Relaxed point defects in Ca2Bi10O17 (P1)

Each is one defect in a periodic cell, named by the atoms that it adds and removes. Nearby atoms may have rearranged, and its site needn't be the most stable one. Unless it was free, the lattice is the bulk crystal's, which may come from another functional.

One interstitial As atom (AsBi30Ca6O51, charge -3), loosely relaxed in r2SCAN+rVV10:
88
Lattice="9.9387 -5.7323 0.0359 2.6746 6.1172 9.3609 0.6345 -8.1273 9.5864" pbc="T T T"
O 7.127 -4.203 0.793
O 1.684 -1.228 0.871
O 3.732 -3.115 1.37
O 9.738 -4.971 2.223
Bi 7.555 -4.317 2.853
Bi 1.646 -0.949 2.993
Bi 3.512 -4.131 3.109
Bi 5.444 -0.989 3.305
O 5.904 -3.004 3.506
O 3.524 -1.605 3.882
O 1.141 -1.078 5.835
O 8.777 -7.942 6.029
Bi 5.504 -6.054 5.994
Bi 0.688 -3.288 5.966
Bi 7.97 -2.244 6.12
O 8.593 -0.15 6.402
Bi 3.029 0.287 6.457
Bi 7.156 -9.329 6.559
Bi 9.469 -5.631 6.605
Bi 1.933 4.146 6.6
O 6.493 -4.014 6.687
O 6.156 -1.221 6.678
Bi 2.011 -6.619 6.775
Bi 4.553 -2.852 6.784
Bi 6.69 1.061 6.793
O 3.847 -5.113 7.034
O 11.217 -4.353 7.162
O 6.298 -7.288 7.443
O 4.58 1.031 7.807
O 8.723 -2.766 8.04
O 3.101 -1.284 7.962
O 1.1 -3.547 8.062
O 2.55 3.716 8.533
O 7.627 -9.443 8.581
O 9.335 -6.133 8.583
O 2.326 -6.789 8.837
O 4.974 -3.007 8.814
O 6.997 0.987 8.844
Bi 9.639 -10.382 9.338
Bi 7.17 -3.767 9.252
Ca 3.444 -4.671 9.381
Ca 10.775 -3.385 9.4
Ca 4.915 -0.717 9.439
Bi 4.544 2.762 9.399
Ca 6.04 -11.01 9.467
Ca 12.391 0.209 9.484
Ca 7.507 -7.351 9.559
Bi 8.741 -0.158 9.63
Bi 11.401 -7.002 9.655
Bi 4.098 -8.019 9.753
O 5.362 -6.071 9.93
O 2.435 0.78 10.034
O 7.054 -1.769 10.139
O 9.381 -8.547 10.435
O 10.655 -1.202 10.549
O 1.502 -4.648 10.568
O 8.964 -3.941 10.582
O 6.005 -8.926 10.814
O 3.244 -1.671 10.959
O 5.102 0.356 11.498
O 3.937 -4.393 11.601
O 3.523 -7.356 11.743
O 8.09 0.272 11.656
O 7.843 -6.553 11.804
O 10.62 -6.358 11.881
Bi 5.568 -5.79 12.087
Bi 2.911 0.679 12.097
O 6.726 -3.896 12.333
O 11.13 -3.595 12.289
Bi 6.959 -1.561 12.312
Bi 1.562 -5.564 12.409
O 4.031 2.755 12.428
Bi 9.535 -8.147 12.495
Bi 8.971 -4.742 12.453
O 9.367 -10.639 12.618
Bi 10.866 -1.572 12.612
Bi 3.642 -2.713 12.771
O 11.565 -8.917 13.237
O 8.885 -2.075 13.196
As 4.309 -5.29 14.653
O 6.379 -1.328 15.043
Bi 10.786 -6.587 15.556
O 11.692 -4.503 15.639
Bi 6.273 -3.682 15.571
O 4.432 -2.678 16.204
O 9.209 -5.59 16.546
O 12.054 -7.26 17.068
O 6.588 -4.389 17.619

One interstitial As atom (AsBi30Ca6O51, charge -1), relaxed in r2SCAN+rVV10:
88
Lattice="9.9387 -5.7323 0.0359 2.6746 6.1172 9.3609 0.6345 -8.1273 9.5864" pbc="T T T"
O 7.222 -4.363 0.769
O 1.702 -1.236 0.953
O 9.739 -5.086 2.434
Bi 7.617 -4.22 2.819
O 5.824 -2.921 2.912
Bi 3.679 -4.239 3.046
Bi 1.589 -1.047 3.08
Bi 5.404 -0.934 3.263
O 3.534 -1.604 3.933
Bi 8.1 -2.406 6.049
O 1.263 -1.137 6.028
O 8.612 -0.25 6.006
O 6.215 -1.396 6.098
O 8.963 -7.996 6.246
Bi 5.476 -6.097 6.191
Bi 0.881 -3.331 6.182
Bi 2.909 0.328 6.216
Bi 9.442 -5.708 6.639
O 6.576 -4.124 6.579
Bi 11.631 -1.404 6.592
Bi 6.861 0.922 6.565
Bi 4.656 -2.801 6.738
O 9.304 -10.755 6.78
Bi 7.4 -9.392 6.771
O 4.403 2.023 6.974
O 11.196 -4.439 7.226
O 3.91 -5.257 7.34
O 6.297 -7.453 7.536
O 3.655 -0.908 7.695
O 8.715 -2.621 8.067
O 1.352 -3.395 8.246
O 1.874 -7.36 8.542
O 2.514 3.901 8.453
O 9.079 -5.984 8.623
O 6.698 0.515 8.563
O 5.245 -2.86 8.712
O 7.733 -9.464 8.816
Bi 4.532 2.954 9.223
Bi 7.316 -3.809 9.34
Ca 10.858 -3.331 9.34
Bi 9.834 -10.375 9.514
Ca 7.439 -7.328 9.63
Ca 3.661 -4.267 9.605
Ca 4.997 -0.734 9.582
Ca 12.192 0.208 9.612
Ca 6.136 -10.915 9.663
Bi 11.313 -6.856 9.714
Bi 8.723 -0.221 9.66
Bi 3.895 -7.837 9.802
O 5.464 -5.787 10.103
O 2.651 1.009 10.161
O 7.097 -1.858 10.338
O 9.754 -8.395 10.397
O 1.815 -5.196 10.463
O 6.357 2.62 10.522
O 3.132 -2.074 10.568
O 10.552 -1.291 10.631
O 9.141 -3.941 10.656
O 5.724 -8.782 10.768
O 7.869 -6.555 11.816
O 5.162 0.11 11.765
O 8.105 0.236 11.776
O 3.361 -7.328 11.938
O 10.752 -6.383 11.855
O 9.391 -10.546 12.056
O 3.912 -4.419 12.091
Bi 5.676 -5.784 12.224
Bi 2.984 0.908 12.227
Bi 1.758 -5.689 12.447
O 6.834 -3.968 12.429
Bi 6.932 -1.59 12.44
O 4.157 2.722 12.39
Bi 9.575 -8.194 12.514
Bi 9.04 -4.758 12.52
O 11.2 -3.519 12.701
Bi 3.478 -2.451 12.673
Bi 10.724 -1.504 12.732
O 11.529 -8.965 13.14
O 8.84 -2.192 13.363
As 4.66 -5.004 15.132
O 3.18 -1.973 15.214
O 6.289 -1.592 15.309
Bi 10.873 -6.605 15.695
Bi 6.867 -3.615 15.672
Bi 4.619 -0.448 16.046
O 9.107 -5.713 16.707
O 11.404 -7.735 17.367
O 6.714 -3.882 17.799

One interstitial As atom (AsBi30Ca6O51, charge +1), loosely relaxed in r2SCAN+rVV10:
88
Lattice="9.9387 -5.7323 0.0359 2.6746 6.1172 9.3609 0.6345 -8.1273 9.5864" pbc="T T T"
O 7.176 -4.363 0.759
O 1.696 -1.255 0.829
O 9.809 -5.086 2.301
Bi 7.574 -4.339 2.826
Bi 1.549 -0.97 2.936
Bi 3.596 -4.299 3.015
O 5.734 -3.193 3.235
Bi 5.509 -1.132 3.206
O 3.526 -1.44 3.949
Bi 3.958 0.608 5.588
As 1.219 0.534 5.761
O 8.886 -8.042 6.118
Bi 5.306 -6.073 6.082
O 6.588 -1.41 6.108
Bi 0.867 -3.209 6.2
Bi 8.406 -2.513 6.204
O 4.018 2.703 6.332
O 8.987 -0.292 6.395
Bi 2.192 4.007 6.46
Bi 7.347 -9.538 6.61
O 6.732 -4.17 6.567
Bi 4.872 -2.696 6.633
Bi 7.134 0.789 6.601
O 11.07 -6.68 6.784
Bi 8.524 -5.968 6.869
O 10.868 -3.943 6.983
O 3.776 -5.114 7.176
O 4.172 -0.584 7.291
O 6.683 -7.033 7.378
O 1.2 -3.458 8.233
O 8.611 -2.56 8.293
O 2.487 3.875 8.492
O 7.645 -9.459 8.639
O 6.781 0.681 8.628
O 5.152 -2.858 8.667
O 2.029 -6.983 8.856
O 8.906 -5.916 8.886
Ca 10.732 -3.274 9.298
Bi 4.548 2.86 9.398
Ca 6.095 -11.032 9.46
Bi 9.722 -10.395 9.468
Ca 3.483 -4.295 9.456
Bi 7.231 -3.808 9.534
Ca 4.923 -0.725 9.475
Ca 12.186 0.223 9.505
Bi 3.953 -7.9 9.746
Ca 7.344 -7.444 9.734
Bi 11.097 -6.807 9.695
Bi 8.608 -0.29 9.753
O 5.302 -5.949 10.122
O 2.376 0.9 10.064
O 9.478 -8.47 10.439
O 6.979 -1.783 10.389
O 3.04 -2.027 10.479
O 1.601 -4.798 10.584
O 10.534 -1.265 10.64
O 6.404 2.737 10.567
O 5.814 -8.985 10.746
O 9.092 -3.842 10.727
O 5.079 0.099 11.637
O 3.328 -7.319 11.821
O 10.559 -6.392 11.848
O 7.941 0.251 11.821
O 7.688 -6.56 11.877
O 3.979 2.725 11.862
O 3.817 -4.39 12.013
O 6.71 -3.925 12.144
Bi 2.868 0.907 12.113
Bi 5.539 -5.753 12.208
O 9.294 -10.616 12.333
Bi 1.632 -5.631 12.438
Bi 9.478 -8.222 12.543
Bi 8.935 -4.77 12.53
Bi 3.387 -2.433 12.518
Bi 6.821 -1.603 12.485
Bi 10.695 -1.568 12.725
O 11.081 -3.603 12.778
O 11.462 -8.868 13.235
O 8.755 -2.171 13.315
O 4.497 -2.834 15.413
Bi 11.035 -6.656 15.46
Bi 6.342 -3.871 15.63
O 11.94 -4.536 15.843
O 6.692 -1.669 15.996
Bi 4.714 -0.679 16.177
O 9.42 -5.758 16.569
O 12.356 -7.484 16.807
O 6.682 -4.159 17.683

One interstitial As atom (AsBi30Ca6O51, charge +3), loosely relaxed in r2SCAN+rVV10:
88
Lattice="9.9387 -5.7323 0.0359 2.6746 6.1172 9.3609 0.6345 -8.1273 9.5864" pbc="T T T"
O 7.137 -4.29 0.769
O 1.689 -1.244 0.891
O 9.689 -5.03 2.31
Bi 7.504 -4.333 2.847
Bi 1.516 -1.033 3.011
Bi 3.63 -4.161 3.083
O 5.778 -3.019 3.19
Bi 5.379 -0.986 3.225
O 3.453 -1.635 3.754
Bi 3.32 1.247 5.244
O 8.998 -8.167 5.957
Bi 5.516 -6.052 6.063
O 6.429 -1.346 6.097
Bi 0.893 -3.516 6.184
Bi 8.27 -2.416 6.189
O 1.372 -1.256 6.173
O 4.143 2.753 6.415
O 6.58 -4.041 6.452
Bi 4.779 -2.754 6.458
O 8.742 -0.228 6.493
Bi 6.872 0.857 6.613
Bi 2.133 4.166 6.634
Bi 7.358 -9.528 6.684
O 4.121 -7.723 6.704
Bi 8.967 -6.111 6.668
O 3.895 -0.252 6.751
O 1.693 1.24 6.77
Bi 2.203 -6.695 6.861
O 3.901 -5.08 7.092
O 6.985 -6.87 7.354
As 2.227 -0.346 7.439
O 8.66 -2.662 8.239
O 1.246 -3.599 8.258
O 4.882 -2.644 8.507
O 9.494 -6.334 8.609
O 6.485 0.696 8.615
O 2.457 3.813 8.619
O 7.789 -9.451 8.682
O 2.015 -6.791 8.905
Ca 3.418 -4.279 9.362
Bi 7.101 -3.694 9.443
Bi 4.641 2.889 9.374
Ca 6.135 -10.888 9.528
Bi 9.802 -10.461 9.621
Ca 10.793 -3.324 9.607
Ca 4.829 -0.68 9.639
Ca 12.206 0.233 9.555
Ca 7.575 -7.382 9.681
Bi 8.56 -0.142 9.698
Bi 3.933 -7.814 9.869
Bi 11.232 -7.089 10.087
O 5.127 -5.757 10.175
O 2.594 0.642 10.174
O 6.946 -1.73 10.338
O 8.941 -4.247 10.47
O 9.445 -8.56 10.622
O 10.372 -1.156 10.568
O 6.446 2.748 10.575
O 5.858 -8.807 10.738
O 1.697 -4.699 10.808
O 3.285 -2.287 10.813
O 5.08 0.131 11.798
O 7.939 0.29 11.788
O 3.31 -7.32 11.926
O 7.711 -6.555 11.881
O 6.659 -3.872 12.012
O 4.056 2.746 12.035
O 10.573 -6.469 12.107
O 11.067 -3.523 12.065
Bi 5.605 -5.708 12.21
Bi 2.952 0.915 12.236
Bi 8.936 -4.774 12.446
O 9.297 -10.636 12.469
Bi 6.814 -1.53 12.452
Bi 11.478 -11.405 12.637
Bi 10.674 -1.561 12.622
Bi 9.383 -8.313 12.73
Bi 3.364 -2.538 12.897
O 3.801 -4.568 12.999
O 8.771 -2.23 13.183
O 11.347 -8.906 13.477
Bi 10.855 -6.711 15.544
Bi 6.381 -3.776 15.676
O 4.505 -2.773 15.736
O 11.834 -4.636 15.843
O 9.245 -5.698 16.596
O 12.14 -7.615 16.923
O 6.728 -4.097 17.716

One interstitial As atom (AsBi30Ca6O51, charge -2, atomic moments summing to 0.7 μB), loosely relaxed in r2SCAN+rVV10:
88
Lattice="9.9387 -5.7323 0.0359 2.6746 6.1172 9.3609 0.6345 -8.1273 9.5864" pbc="T T T"
O 7.208 -4.37 0.779
O 1.707 -1.262 0.923
O 9.753 -5.115 2.397
Bi 7.638 -4.223 2.819
O 5.863 -2.912 2.964
Bi 3.673 -4.22 3.083
Bi 1.615 -1.038 3.067
Bi 5.408 -0.923 3.277
O 3.542 -1.63 3.935
O 1.172 -1.134 5.948
Bi 8.089 -2.318 6.028
O 8.588 -0.152 5.952
O 8.848 -7.987 6.194
Bi 5.465 -6.158 6.234
Bi 0.781 -3.325 6.16
O 6.181 -1.333 6.154
Bi 2.87 0.274 6.242
O 6.586 -4.052 6.544
Bi 9.393 -5.687 6.614
Bi 11.606 -1.42 6.605
Bi 6.84 1.047 6.584
Bi 4.668 -2.823 6.708
O 9.227 -10.702 6.782
Bi 7.302 -9.388 6.838
O 4.323 1.965 6.987
O 11.162 -4.476 7.238
O 3.936 -5.265 7.403
O 6.192 -7.49 7.673
O 3.543 -0.976 7.742
O 8.825 -2.51 7.995
O 1.264 -3.316 8.226
O 1.956 -7.558 8.453
O 2.493 3.846 8.469
O 9.052 -6.002 8.593
O 6.642 0.66 8.615
O 5.233 -2.85 8.691
O 7.741 -9.455 8.867
Bi 7.293 -3.812 9.225
Bi 4.565 2.91 9.198
Ca 10.808 -3.354 9.368
Bi 9.824 -10.36 9.491
Ca 3.755 -4.293 9.646
Ca 4.996 -0.733 9.559
Bi 8.709 -0.21 9.631
Ca 12.205 0.172 9.591
Ca 6.14 -10.93 9.697
Bi 3.872 -8.008 9.671
Ca 7.477 -7.313 9.698
Bi 11.344 -6.893 9.688
O 5.807 -5.465 10.167
O 2.646 0.973 10.156
O 7.082 -1.879 10.305
O 9.756 -8.396 10.414
O 1.85 -5.225 10.388
O 3.143 -2.096 10.569
O 10.506 -1.283 10.612
O 6.349 2.725 10.6
O 9.029 -3.996 10.686
O 5.767 -8.77 10.782
O 5.171 0.134 11.739
O 8.094 0.249 11.764
O 3.376 -7.36 11.893
O 7.909 -6.585 11.939
O 10.776 -6.411 11.888
O 9.422 -10.577 12.009
O 3.963 -4.419 12.083
Bi 2.999 0.891 12.216
Bi 5.727 -5.772 12.276
Bi 1.798 -5.73 12.379
Bi 6.948 -1.56 12.424
O 4.153 2.709 12.436
Bi 9.608 -8.226 12.539
Bi 9.107 -4.782 12.57
O 11.208 -3.507 12.589
Bi 3.504 -2.46 12.693
Bi 10.75 -1.491 12.718
O 6.846 -4.003 12.869
O 11.571 -9.007 13.131
O 8.869 -2.136 13.372
As 4.583 -5.081 15.124
O 6.299 -1.4 15.075
O 3.197 -1.985 15.194
Bi 6.827 -3.717 15.442
Bi 10.873 -6.602 15.709
Bi 4.637 -0.451 16.025
O 9.184 -5.727 16.808
O 11.434 -7.724 17.379
O 6.706 -3.902 17.799

One interstitial As atom (AsBi30Ca6O51, atomic moments summing to 0.7 μB), loosely relaxed in r2SCAN+rVV10:
88
Lattice="9.9387 -5.7323 0.0359 2.6746 6.1172 9.3609 0.6345 -8.1273 9.5864" pbc="T T T"
O 7.256 -4.415 0.742
O 1.714 -1.234 0.917
O 9.731 -5.072 2.419
O 5.828 -2.899 2.7
Bi 7.611 -4.226 2.8
Bi 3.672 -4.221 3.022
Bi 1.613 -1.036 3.059
Bi 5.431 -0.939 3.222
O 3.56 -1.604 3.896
Bi 8.085 -2.452 6.016
O 6.208 -1.425 6.029
O 1.242 -1.164 5.983
O 8.638 -0.287 5.999
O 8.952 -8.01 6.225
Bi 5.476 -6.09 6.194
Bi 0.864 -3.352 6.173
Bi 2.864 0.3 6.18
Bi 6.873 0.859 6.542
O 6.57 -4.122 6.581
Bi 11.457 -1.359 6.634
Bi 9.428 -5.729 6.659
Bi 4.634 -2.794 6.724
O 9.264 -10.75 6.798
Bi 7.367 -9.321 6.83
O 4.415 2.007 6.87
O 11.188 -4.48 7.24
O 3.89 -5.287 7.349
O 6.367 -7.369 7.569
O 3.668 -0.908 7.65
O 8.735 -2.624 8.031
O 1.319 -3.362 8.245
O 2.466 3.902 8.403
O 6.691 0.468 8.536
O 1.839 -7.28 8.598
O 9.105 -6 8.649
O 5.241 -2.849 8.69
O 7.735 -9.45 8.861
Bi 4.558 2.982 9.16
Bi 7.296 -3.814 9.283
Ca 10.851 -3.375 9.381
Bi 9.851 -10.37 9.511
Ca 3.686 -4.251 9.645
Ca 4.97 -0.726 9.587
Ca 12.168 0.209 9.61
Ca 6.152 -10.906 9.724
Ca 7.457 -7.306 9.687
Bi 11.304 -6.893 9.709
Bi 8.712 -0.252 9.667
Bi 3.878 -7.834 9.769
O 2.709 1.025 10.147
O 5.544 -5.683 10.192
O 9.747 -8.394 10.417
O 7.064 -1.901 10.361
O 1.817 -5.101 10.506
O 6.309 2.593 10.471
O 3.137 -2.077 10.573
O 10.545 -1.307 10.622
O 5.698 -8.739 10.747
O 9.064 -3.949 10.685
O 5.179 0.116 11.784
O 8.106 0.233 11.753
O 3.359 -7.303 11.897
O 7.827 -6.535 11.893
O 10.745 -6.387 11.857
O 9.398 -10.55 12.095
O 3.945 -4.372 12.148
Bi 3.001 0.914 12.212
Bi 5.683 -5.751 12.296
O 4.169 2.733 12.434
Bi 9.588 -8.211 12.54
Bi 1.741 -5.683 12.46
Bi 6.95 -1.572 12.455
Bi 9.078 -4.763 12.552
O 11.201 -3.517 12.631
Bi 3.463 -2.417 12.705
Bi 10.751 -1.501 12.726
O 6.835 -3.975 12.768
O 11.525 -8.955 13.196
O 8.868 -2.154 13.391
As 4.574 -4.985 15.149
O 3.383 -2.227 15.256
O 6.354 -1.634 15.356
Bi 6.894 -3.671 15.545
Bi 10.837 -6.524 15.668
Bi 4.642 -0.521 16.048
O 9.113 -5.734 16.664
O 11.414 -7.7 17.313
O 6.712 -3.859 17.727

One interstitial As atom (AsBi30Ca6O51, charge +2, atomic moments summing to 0.7 μB), loosely relaxed in r2SCAN+rVV10:
88
Lattice="9.9387 -5.7323 0.0359 2.6746 6.1172 9.3609 0.6345 -8.1273 9.5864" pbc="T T T"
O 7.13 -4.289 0.771
O 1.706 -1.251 0.911
O 9.714 -5.068 2.312
Bi 7.501 -4.345 2.845
Bi 1.527 -0.998 3.025
Bi 3.635 -4.148 3.099
Bi 5.422 -0.994 3.213
O 5.78 -3.053 3.254
O 3.483 -1.615 3.765
Bi 3.47 1.162 5.116
O 8.992 -8.115 5.973
Bi 5.521 -6.047 6.072
O 6.386 -1.317 6.095
Bi 0.89 -3.446 6.209
Bi 8.226 -2.401 6.168
O 1.313 -1.14 6.225
O 6.536 -4.013 6.437
O 8.708 -0.218 6.442
O 4.099 2.758 6.4
Bi 4.742 -2.73 6.467
Bi 6.844 0.881 6.609
Bi 2.171 4.032 6.63
Bi 7.371 -9.509 6.666
O 4.099 -7.73 6.686
Bi 9.033 -6.062 6.735
Bi 2.182 -6.705 6.843
O 3.843 -0.191 6.806
O 3.878 -5.074 7.07
O 11.458 -4.449 7.285
O 6.975 -6.855 7.366
As 2.213 -0.287 7.541
O 8.637 -2.641 8.207
O 1.234 -3.572 8.283
O 4.889 -2.648 8.514
O 6.48 0.706 8.616
O 2.513 3.816 8.636
O 7.782 -9.467 8.67
O 9.456 -6.41 8.685
O 2.007 -6.801 8.888
Ca 3.416 -4.286 9.341
Bi 7.1 -3.68 9.442
Bi 4.639 2.878 9.392
Ca 6.125 -10.903 9.494
Ca 10.828 -3.392 9.504
Ca 12.218 0.217 9.536
Ca 4.82 -0.683 9.647
Bi 9.796 -10.471 9.652
Ca 7.549 -7.403 9.669
Bi 8.571 -0.151 9.68
Bi 3.933 -7.83 9.851
Bi 11.234 -7.132 10.083
O 5.136 -5.769 10.096
O 2.631 0.615 10.198
O 6.953 -1.708 10.323
O 8.956 -4.206 10.451
O 10.376 -1.181 10.526
O 9.429 -8.568 10.627
O 6.462 2.752 10.588
O 5.847 -8.823 10.719
O 1.711 -4.709 10.79
O 3.318 -2.311 10.817
O 5.106 0.121 11.811
O 7.967 0.29 11.776
O 3.336 -7.312 11.92
O 7.728 -6.551 11.863
O 6.657 -3.841 11.956
O 10.567 -6.468 12.122
Bi 5.616 -5.692 12.144
O 11.08 -3.554 12.055
O 4.063 2.741 12.06
Bi 2.966 0.901 12.254
O 9.284 -10.645 12.387
Bi 8.965 -4.759 12.421
Bi 6.834 -1.518 12.442
Bi 11.481 -11.393 12.641
Bi 10.706 -1.577 12.574
Bi 9.375 -8.295 12.729
Bi 3.367 -2.548 12.903
O 3.815 -4.574 13.003
O 8.801 -2.226 13.156
O 11.344 -8.928 13.446
Bi 10.868 -6.728 15.56
Bi 6.345 -3.792 15.665
O 4.475 -2.782 15.711
O 11.854 -4.602 15.798
O 9.259 -5.694 16.591
O 12.116 -7.656 16.933
O 6.711 -4.109 17.708
